Relaxed structures: Fm-3m NaCl(100) on Cmc21 Bi2SiO5(110)

6 cells of NaCl(100) on 2 of Bi2SiO5(110), with [001] along [001]; the film is strained by −3.4% and −4.3% in the plane and +1.7% along its normal. The learned potential PET-MAD placed the film on the substrate, for up to three pairs of terminations. DFT then relaxed up to 6 Å on each side of the interface, with the rest of the substrate held and the rest of the film rigid, and the same atoms of each slab alone.

The interface (32 Bi, 42 Cl, 42 Na, 80 O and 16 Si atoms), relaxed in r2SCAN+rVV10:
212
Lattice="5.3101 0 0 0 16.0916 0 0 0 53.76" pbc="T T F"
Bi 4.846 4.346 6.967
Bi 4.846 12.392 6.967
O 3.321 5.763 7.455
O 3.321 13.808 7.455
O 3.7 2.759 7.557
O 3.7 10.805 7.557
O 3.202 0.245 8.588
O 0.659 3.653 8.572
O 3.202 8.29 8.588
O 0.659 11.699 8.572
Si 3.053 6.719 8.734
Si 3.053 14.765 8.734
Bi 5.043 1.538 8.759
Bi 5.043 9.583 8.759
O 1.515 6.429 9.298
O 1.515 14.475 9.298
O 4.144 6.163 9.858
O 4.144 14.209 9.858
Bi 2.441 3.776 10.081
Bi 2.441 11.821 10.081
Si 0.353 6.205 10.472
Si 0.353 14.251 10.472
O 4.101 2.148 10.57
O 4.101 10.194 10.57
O 1.429 2.044 10.76
O 1.429 10.09 10.76
O 0.705 4.795 11.151
O 0.705 12.841 11.151
O 0.42 7.441 11.494
O 0.42 15.487 11.494
Bi 2.646 0.336 11.642
Bi 2.646 8.382 11.642
Bi 5.302 2.786 12.318
Bi 5.302 10.832 12.318
O 3.047 3.943 12.389
O 3.047 11.989 12.389
O 4.106 1.097 13.201
O 4.106 9.143 13.201
O 1.451 1.062 13.299
O 3.047 6.556 13.333
O 1.451 9.107 13.299
O 3.047 14.602 13.333
Si 2.939 4.976 13.617
Si 2.939 13.022 13.617
Bi 0.021 7.507 13.953
Bi 0.021 15.553 13.953
O 1.522 4.688 14.416
O 1.522 12.733 14.416
O 4.177 4.599 14.66
O 4.177 12.645 14.66
Bi 2.676 1.78 15.123
Bi 2.676 9.825 15.123
Si 0.284 4.311 15.459
Si 0.284 12.357 15.459
O 0.392 2.731 15.743
O 0.392 10.777 15.743
O 4.106 0.179 15.776
O 4.106 8.225 15.776
O 1.451 0.144 15.874
O 1.451 8.19 15.874
O 0.392 5.344 16.687
O 0.392 13.39 16.687
Bi 2.676 6.473 16.818
Bi 2.676 14.518 16.818
Bi 0.021 0.957 17.4
Bi 0.021 9.003 17.4
O 3.047 2.085 17.53
O 3.047 10.131 17.53
O 4.106 7.285 18.343
O 4.106 15.331 18.343
O 1.451 7.25 18.441
O 1.451 15.296 18.441
O 3.047 4.699 18.474
O 3.047 12.744 18.474
Si 2.939 3.119 18.759
Si 2.939 11.165 18.759
Bi 0.021 5.65 19.095
Bi 0.021 13.696 19.095
O 1.522 2.83 19.557
O 1.522 10.876 19.557
O 4.177 2.742 19.802
O 4.177 10.788 19.802
Bi 2.676 7.968 20.264
Bi 2.676 16.014 20.264
Si 0.284 2.453 20.601
Si 0.284 10.499 20.601
O 0.392 0.874 20.885
O 4.106 6.368 20.918
O 0.392 8.919 20.885
O 4.106 14.414 20.918
O 1.451 6.332 21.016
O 1.451 14.378 21.016
O 0.427 3.502 21.809
O 0.426 11.552 21.817
Bi 2.658 4.689 21.905
Bi 2.604 12.686 21.954
O 3.22 0.51 22.525
Bi 5.288 15.205 22.523
Bi 0.011 7.104 22.627
O 2.998 8.027 22.843
O 3.294 10.7 23.083
O 4.102 5.418 23.52
O 4.015 13.514 23.526
O 1.508 5.397 23.59
O 1.386 13.407 23.686
Si 2.976 9.313 23.811
Si 2.947 1.015 24.007
Bi 5.061 11.771 24.208
O 2.896 2.611 24.322
O 1.508 0.405 24.505
Bi 0.092 3.815 24.487
O 1.519 9.405 24.568
O 4.158 0.389 24.948
O 4.171 9.141 24.962
Bi 2.722 6.105 25.288
O 0.464 7.115 25.437
Si 0.355 8.693 25.537
Bi 2.376 13.898 25.536
Si 0.331 0.483 25.708
O 3.344 11.899 25.684
O 1.496 4.503 26.128
O 4.067 4.487 26.08
O 0.453 1.95 26.361
O 0.914 12.5 26.466
O 0.569 15.234 26.515
Bi 2.74 2.884 26.569
O 0.601 9.422 26.959
Bi 2.133 11.011 27.207
Na 0.241 13.973 28.312
Cl 2.942 13.749 28.932
Na 0.307 8.579 29.149
Cl 2.889 3.178 29.649
Cl 0.234 0.428 29.748
Na 0.232 3.146 29.691
Cl 0.293 5.879 29.685
Cl 2.98 8.649 29.691
Na 2.888 0.29 29.811
Cl 0.434 11.338 29.762
Na 2.949 5.939 29.852
Na 3.133 11.347 30.193
Na 0.274 0.476 32.534
Na 0.295 5.904 32.534
Cl 2.929 0.499 32.579
Cl 0.275 3.187 32.553
Na 2.93 3.182 32.618
Cl 2.95 5.859 32.608
Na 2.961 8.547 32.57
Cl 0.307 8.577 32.591
Na 0.348 11.239 32.64
Cl 0.294 13.901 32.63
Na 2.948 13.939 32.726
Cl 2.995 11.258 32.753
Cl 0.299 0.512 35.452
Na 2.954 0.512 35.452
Na 0.299 3.194 35.452
Cl 2.954 3.194 35.452
Cl 0.299 5.876 35.452
Na 2.954 5.876 35.452
Na 0.299 8.557 35.452
Cl 2.954 8.557 35.452
Cl 0.299 11.239 35.452
Na 2.954 11.239 35.452
Na 0.299 13.921 35.452
Cl 2.954 13.921 35.452
Na 0.299 0.512 38.274
Cl 2.954 0.512 38.274
Cl 0.299 3.194 38.274
Na 2.954 3.194 38.274
Na 0.299 5.876 38.274
Cl 2.954 5.876 38.274
Cl 0.299 8.557 38.274
Na 2.954 8.557 38.274
Na 0.299 11.239 38.274
Cl 2.954 11.239 38.274
Cl 0.299 13.921 38.274
Na 2.954 13.921 38.274
Cl 0.299 0.512 41.096
Na 2.954 0.512 41.096
Na 0.299 3.194 41.096
Cl 2.954 3.194 41.096
Cl 0.299 5.876 41.096
Na 2.954 5.876 41.096
Na 0.299 8.557 41.096
Cl 2.954 8.557 41.096
Cl 0.299 11.239 41.096
Na 2.954 11.239 41.096
Na 0.299 13.921 41.096
Cl 2.954 13.921 41.096
Na 0.306 0.516 43.939
Cl 2.961 0.514 43.902
Cl 0.306 3.196 43.902
Na 2.961 3.198 43.939
Na 0.306 5.88 43.939
Cl 2.961 5.878 43.902
Cl 0.306 8.56 43.902
Na 2.961 8.562 43.939
Na 0.306 11.244 43.939
Cl 2.961 11.242 43.902
Cl 0.306 13.924 43.902
Na 2.961 13.926 43.939
Na 2.96 0.515 46.67
Na 0.305 3.197 46.67
Na 2.96 5.879 46.67
Na 0.305 8.561 46.67
Na 2.96 11.243 46.67
Na 0.305 13.925 46.67
Cl 0.305 0.514 46.795
Cl 2.96 3.196 46.795
Cl 0.305 5.878 46.795
Cl 2.96 8.56 46.795
Cl 0.305 11.242 46.795
Cl 2.96 13.924 46.795

The strained slab of Fm-3m NaCl(100) alone (42 Cl and 42 Na atoms), relaxed in r2SCAN+rVV10:
84
Lattice="5.3101 0 0 0 16.0916 0 0 0 30.24" pbc="T T F"
Cl 0.298 0.526 6.607
Cl 2.952 3.208 6.605
Cl 0.293 5.891 6.608
Cl 2.952 8.572 6.598
Cl 0.298 11.256 6.603
Cl 2.958 13.936 6.613
Na 2.952 0.526 6.731
Na 0.296 3.209 6.726
Na 2.948 5.893 6.735
Na 0.297 8.575 6.719
Na 2.954 11.255 6.734
Na 0.305 13.937 6.734
Na 0.297 0.525 9.448
Na 2.952 3.208 9.449
Na 0.297 5.89 9.449
Na 2.947 8.572 9.448
Na 0.297 11.253 9.445
Cl 2.952 0.526 9.493
Cl 0.298 3.208 9.491
Cl 2.951 5.891 9.493
Cl 0.293 8.572 9.488
Cl 2.951 11.253 9.495
Cl 0.301 13.935 9.496
Na 2.957 13.933 9.459
Cl 0.293 0.525 12.298
Na 2.948 0.525 12.298
Na 0.293 3.207 12.298
Cl 2.948 3.207 12.298
Cl 0.293 5.888 12.298
Na 2.948 5.888 12.298
Na 0.293 8.57 12.298
Cl 2.948 8.57 12.298
Cl 0.293 11.252 12.298
Na 2.948 11.252 12.298
Na 0.293 13.934 12.298
Cl 2.948 13.934 12.298
Na 0.293 0.525 15.12
Cl 2.948 0.525 15.12
Cl 0.293 3.207 15.12
Na 2.948 3.207 15.12
Na 0.293 5.888 15.12
Cl 2.948 5.888 15.12
Cl 0.293 8.57 15.12
Na 2.948 8.57 15.12
Na 0.293 11.252 15.12
Cl 2.948 11.252 15.12
Cl 0.293 13.934 15.12
Na 2.948 13.934 15.12
Cl 0.293 0.525 17.942
Na 2.948 0.525 17.942
Na 0.293 3.207 17.942
Cl 2.948 3.207 17.942
Cl 0.293 5.888 17.942
Na 2.948 5.888 17.942
Na 0.293 8.57 17.942
Cl 2.948 8.57 17.942
Cl 0.293 11.252 17.942
Na 2.948 11.252 17.942
Na 0.293 13.934 17.942
Cl 2.948 13.934 17.942
Cl 2.955 0.527 20.749
Cl 0.3 3.209 20.749
Cl 2.955 5.891 20.749
Cl 0.3 8.573 20.749
Cl 2.955 11.255 20.749
Cl 0.3 13.937 20.749
Na 0.3 0.529 20.786
Na 2.955 3.211 20.786
Na 0.3 5.893 20.786
Na 2.955 8.575 20.786
Na 0.3 11.257 20.786
Na 2.955 13.939 20.786
Na 2.954 0.528 23.517
Na 0.299 3.21 23.517
Na 2.954 5.892 23.517
Na 0.299 8.574 23.517
Na 2.954 11.256 23.517
Na 0.299 13.938 23.517
Cl 0.3 0.527 23.642
Cl 2.955 3.209 23.642
Cl 0.3 5.891 23.642
Cl 2.955 8.573 23.642
Cl 0.3 11.255 23.642
Cl 2.955 13.937 23.642
